Relaxed surfaces of Ti3O5 (C2/c)

Miller indices refer to the conventional cell with roughly a = 10.1 Å, b = 5.1 Å, c = 7.2 Å, beta = 112.0°. A slab's termination, or an adsorbate's site, needn't be the most stable one. Unless it was free, the lattice is the bulk crystal's, which may come from another functional.

A (11-2) slab (30 O and 18 Ti atoms, net moment 12 μB), relaxed in r2SCAN+U:
48
Lattice="5.7848 0 0 -1.1396 10.2964 0 0 0 23.6318" pbc="T T F"
O 1.398 5.591 6.29
O 0.208 8.447 6.804
O 3.029 7.808 6.862
O 0.51 0.609 7.198
O 3.817 0.17 7.35
Ti 4.223 9.075 7.252
Ti 1.744 4.129 7.371
Ti 1.407 7.028 7.424
O -0.052 3.389 7.471
Ti 4.907 1.703 7.814
O 3.235 2.919 7.936
Ti 0.999 9.882 8.049
Ti 4.474 4.717 8.254
O -0.252 6.238 8.392
O 2.544 5.505 8.565
O 4.651 9.075 9.028
O 1.427 8.227 9.152
O 5.005 1.66 9.646
O 1.991 0.757 9.697
Ti -0.399 7.413 10.009
Ti 3.009 2.294 10.054
O 4.172 4.15 10.122
O 1.545 3.646 10.441
Ti 0.289 0.143 10.586
Ti 2.588 5.243 10.589
O 3.698 6.934 10.736
O 1.06 6.397 10.997
Ti 2.21 8.277 11.099
Ti -0.209 3.131 11.256
O 3.226 9.82 11.38
O 0.224 8.912 11.488
O 3.717 2.367 11.984
O 0.461 1.48 12.072
O 2.713 5.093 12.569
O -0.285 4.381 12.675
Ti 0.792 5.9 12.911
Ti 4.259 0.712 13.058
O 2.026 7.644 13.164
Ti 0.337 8.934 13.345
O -0.437 7.213 13.715
O 2.616 0.078 13.785
Ti 3.749 3.545 13.763
Ti 3.552 6.481 13.755
O -1.084 9.943 13.925
Ti 0.998 1.527 14.035
O 4.902 2.169 14.335
O 2.172 2.892 14.358
O 3.874 5.047 14.843

A (11-2) slab with H added as an adsorbate (1 H, 30 O and 18 Ti atoms, net moment 13 μB), relaxed in r2SCAN+U with the first 15 atoms held:
49
Lattice="5.7848 0 0 -1.1396 10.2964 0 0 0 23.6318" pbc="T T F"
O 1.398 5.591 6.29
O 0.208 8.447 6.804
O 3.029 7.808 6.862
O 0.51 0.609 7.198
O 3.817 0.17 7.35
Ti 4.223 9.075 7.252
Ti 1.744 4.129 7.371
Ti 1.407 7.028 7.424
O -0.052 3.389 7.471
Ti 4.907 1.703 7.814
O 3.235 2.919 7.936
Ti 0.999 9.882 8.049
Ti 4.474 4.717 8.254
O -0.252 6.238 8.392
O 2.544 5.505 8.565
O 4.628 9.047 9.046
O 1.45 8.214 9.124
O 5.005 1.65 9.65
O 1.987 0.737 9.699
Ti 3.017 2.269 10.016
Ti -0.366 7.429 10.039
O 4.138 4.127 10.098
O 1.484 3.608 10.317
Ti 2.486 5.161 10.53
Ti 0.312 0.11 10.632
O 1.106 6.405 10.956
O 3.791 6.82 10.962
Ti 2.26 8.283 11.043
Ti -0.27 3.183 11.29
O 0.283 8.882 11.445
O 3.227 9.847 11.416
O 3.667 2.418 11.983
O 0.395 1.494 12.125
O 2.602 4.878 12.434
O -0.447 4.685 12.562
Ti 0.951 5.969 12.936
Ti 4.18 0.798 13.039
Ti 3.855 6.358 13.127
O 2.224 7.592 13.067
Ti 0.525 8.873 13.435
O 2.561 0.258 13.842
Ti 3.642 3.623 13.755
O -0.31 7.238 13.854
O 4.571 9.97 14.045
Ti 0.933 1.657 14.074
O 4.899 2.265 14.334
O 2.121 3.001 14.476
O 3.785 5.215 14.611
H 4.226 9.593 14.861

A (11-2) slab with H added as an adsorbate (1 H, 30 O and 18 Ti atoms, net moment 13 μB), relaxed in r2SCAN+U with the first 15 atoms held:
49
Lattice="5.7848 0 0 -1.1396 10.2964 0 0 0 23.6318" pbc="T T F"
O 1.398 5.591 6.29
O 0.208 8.447 6.804
O 3.029 7.808 6.862
O 0.51 0.609 7.198
O 3.817 0.17 7.35
Ti 4.223 9.075 7.252
Ti 1.744 4.129 7.371
Ti 1.407 7.028 7.424
O -0.052 3.389 7.471
Ti 4.907 1.703 7.814
O 3.235 2.919 7.936
Ti 0.999 9.882 8.049
Ti 4.474 4.717 8.254
O -0.252 6.238 8.392
O 2.544 5.505 8.565
O 4.636 9.043 9.045
O 1.464 8.211 9.138
O 1.971 0.74 9.688
O 4.99 1.639 9.65
Ti 2.996 2.276 10.018
O 4.127 4.12 10.092
Ti -0.341 7.433 10.051
O 1.469 3.63 10.281
Ti 2.493 5.167 10.513
Ti 0.302 0.132 10.63
O 3.833 6.793 10.943
O 1.167 6.463 11.068
Ti 2.28 8.267 11.067
Ti -0.276 3.134 11.266
O 0.282 8.89 11.435
O 3.235 9.824 11.45
O 3.623 2.369 11.976
O 0.422 1.528 12.107
O 2.645 4.82 12.405
O -0.363 4.621 12.511
Ti 1.015 5.88 13.025
Ti 4.078 0.733 13.101
Ti 4.089 6.099 13.11
O 2.512 7.511 13.186
Ti 0.033 9.039 13.397
Ti 3.48 3.472 13.735
O 2.436 0.162 13.772
O -0.188 7.206 13.78
H 2.593 8.141 13.913
Ti 0.805 1.566 14.104
O 4.439 10.092 14.106
O 4.718 2.228 14.335
O 1.919 3.005 14.466
O 3.829 5.092 14.591

A (11-2) slab with H added as an adsorbate (1 H, 30 O and 18 Ti atoms, net moment 11 μB), relaxed in r2SCAN+U with the first 15 atoms held:
49
Lattice="5.7848 0 0 -1.1396 10.2964 0 0 0 23.6318" pbc="T T F"
O 1.398 5.591 6.29
O 0.208 8.447 6.804
O 3.029 7.808 6.862
O 0.51 0.609 7.198
O 3.817 0.17 7.35
Ti 4.223 9.075 7.252
Ti 1.744 4.129 7.371
Ti 1.407 7.028 7.424
O -0.052 3.389 7.471
Ti 4.907 1.703 7.814
O 3.235 2.919 7.936
Ti 0.999 9.882 8.049
Ti 4.474 4.717 8.254
O -0.252 6.238 8.392
O 2.544 5.505 8.565
O 4.664 9.084 9.028
O 1.426 8.22 9.149
O 5.009 1.68 9.641
O 2.003 0.766 9.69
Ti 3.016 2.312 10.039
Ti -0.396 7.416 10.01
O 4.172 4.154 10.129
O 1.511 3.64 10.41
Ti 0.299 0.17 10.575
Ti 2.586 5.285 10.615
O 3.669 6.949 10.672
O 1.037 6.383 11.041
Ti 2.216 8.307 11.088
Ti -0.175 3.175 11.251
O 3.243 9.841 11.366
O 0.22 8.926 11.452
O 3.77 2.393 11.96
O 0.486 1.524 12.057
O -0.198 4.386 12.639
O 2.732 5.112 12.568
Ti 0.841 5.93 13.008
Ti 4.248 0.7 13.06
O 2.019 7.721 13.098
Ti 0.315 8.894 13.305
O -0.51 7.173 13.611
O 2.6 0.067 13.744
Ti 3.792 3.521 13.754
O -1.08 9.946 13.907
Ti 1.029 1.507 14.007
Ti 3.398 6.437 13.964
O 4.93 2.143 14.314
O 2.219 2.859 14.34
H 1.664 5.912 14.636
O 4.024 4.971 14.85

A (11-2) slab with H added as an adsorbate (1 H, 30 O and 18 Ti atoms, net moment 11 μB), relaxed in r2SCAN+U with the first 15 atoms held:
49
Lattice="5.7848 0 0 -1.1396 10.2964 0 0 0 23.6318" pbc="T T F"
O 1.398 5.591 6.29
O 0.208 8.447 6.804
O 3.029 7.808 6.862
O 0.51 0.609 7.198
O 3.817 0.17 7.35
Ti 4.223 9.075 7.252
Ti 1.744 4.129 7.371
Ti 1.407 7.028 7.424
O -0.052 3.389 7.471
Ti 4.907 1.703 7.814
O 3.235 2.919 7.936
Ti 0.999 9.882 8.049
Ti 4.474 4.717 8.254
O -0.252 6.238 8.392
O 2.544 5.505 8.565
O 4.669 9.084 9.025
O 1.43 8.226 9.148
O 5.009 1.675 9.645
O 2.005 0.771 9.692
Ti -0.392 7.409 10.018
Ti 3.016 2.313 10.061
O 4.177 4.159 10.127
O 1.554 3.652 10.458
Ti 0.297 0.157 10.575
Ti 2.568 5.295 10.561
O 3.668 6.96 10.671
O 1.043 6.393 11.025
Ti 2.208 8.286 11.101
Ti -0.185 3.154 11.247
O 3.234 9.831 11.372
O 0.213 8.92 11.465
O 3.75 2.378 11.996
O 0.487 1.5 12.055
O 2.835 5.139 12.6
O -0.239 4.369 12.691
Ti 4.253 0.677 13.064
Ti 0.854 5.866 13.052
O 2.009 7.667 13.096
Ti 0.287 8.879 13.314
O -0.631 7.21 13.618
O 2.601 0.048 13.747
Ti 3.828 3.479 13.755
Ti 3.44 6.359 13.873
O -1.077 9.952 13.922
Ti 1.043 1.504 14.005
O 4.946 2.115 14.347
O 2.228 2.879 14.329
H 1.823 6.036 14.736
O 4.042 5 14.857

A (11-2) slab with H added as an adsorbate (1 H, 30 O and 18 Ti atoms, net moment 13 μB), relaxed in r2SCAN+U with the first 15 atoms held:
49
Lattice="5.7848 0 0 -1.1396 10.2964 0 0 0 23.6318" pbc="T T F"
O 1.398 5.591 6.29
O 0.208 8.447 6.804
O 3.029 7.808 6.862
O 0.51 0.609 7.198
O 3.817 0.17 7.35
Ti 4.223 9.075 7.252
Ti 1.744 4.129 7.371
Ti 1.407 7.028 7.424
O -0.052 3.389 7.471
Ti 4.907 1.703 7.814
O 3.235 2.919 7.936
Ti 0.999 9.882 8.049
Ti 4.474 4.717 8.254
O -0.252 6.238 8.392
O 2.544 5.505 8.565
O 1.455 8.229 9.149
O 4.637 9.029 9.056
O 4.994 1.642 9.638
O 1.979 0.734 9.701
Ti 2.997 2.299 10.036
Ti -0.379 7.414 10.011
O 4.157 4.093 10.109
O 1.472 3.599 10.373
Ti 0.298 0.17 10.604
Ti 2.5 5.23 10.562
O 0.95 6.457 11.035
O 3.688 6.869 11.059
Ti 2.198 8.296 11.125
Ti -0.272 3.218 11.28
O 3.257 9.834 11.407
O 0.23 8.949 11.54
O 3.641 2.344 12.042
O 0.417 1.551 12.105
O 2.537 4.921 12.63
O 5.178 4.566 12.76
Ti 0.881 5.852 12.931
Ti 4.329 0.702 13.083
O 2.112 7.626 13.111
Ti 3.753 6.37 13.201
Ti 0.432 8.883 13.373
Ti 3.731 3.417 13.729
O -0.373 7.174 13.734
O 2.691 0.055 13.82
O -0.983 9.958 13.948
Ti 1.089 1.472 14.034
O 4.955 2.17 14.342
O 2.183 2.87 14.535
O 3.804 5.104 14.88
H 3.166 5.1 15.598

A (11-2) slab (30 O and 18 Ti atoms, net moment 12 μB), relaxed in r2SCAN+U with the first 15 atoms held:
48
Lattice="5.7848 0 0 -1.1396 10.2964 0 0 0 23.6318" pbc="T T F"
O 1.398 5.591 6.29
O 0.208 8.447 6.804
O 3.029 7.808 6.862
O 0.51 0.609 7.198
O 3.817 0.17 7.35
Ti 4.223 9.075 7.252
Ti 1.744 4.129 7.371
Ti 1.407 7.028 7.424
O -0.052 3.389 7.471
Ti 4.907 1.703 7.814
O 3.235 2.919 7.936
Ti 0.999 9.882 8.049
Ti 4.474 4.717 8.254
O -0.252 6.238 8.392
O 2.544 5.505 8.565
O 4.639 9.024 9.059
O 1.465 8.23 9.156
O 4.982 1.628 9.64
O 1.958 0.733 9.702
Ti 2.981 2.3 10.04
Ti -0.368 7.417 10.015
O 4.149 4.084 10.092
O 1.456 3.604 10.344
Ti 2.506 5.225 10.548
Ti 0.289 0.163 10.609
O 0.985 6.483 11.045
O 3.717 6.834 11.062
Ti 2.224 8.261 11.142
Ti -0.289 3.197 11.259
O 3.234 9.818 11.423
O 0.241 8.961 11.553
O 3.615 2.368 12.041
O 0.385 1.543 12.111
O 2.536 4.916 12.565
O 5.176 4.565 12.69
Ti 0.86 5.814 12.916
Ti 4.261 0.74 13.071
O 2.184 7.55 13.207
Ti 3.672 6.35 13.312
Ti 0.342 8.918 13.39
O -0.411 7.171 13.649
O 2.637 0.053 13.82
Ti 3.681 3.513 13.762
O -1.051 9.96 13.946
Ti 1.019 1.506 14.048
O 4.895 2.22 14.339
O 2.123 2.898 14.485
O 3.691 5.246 14.695
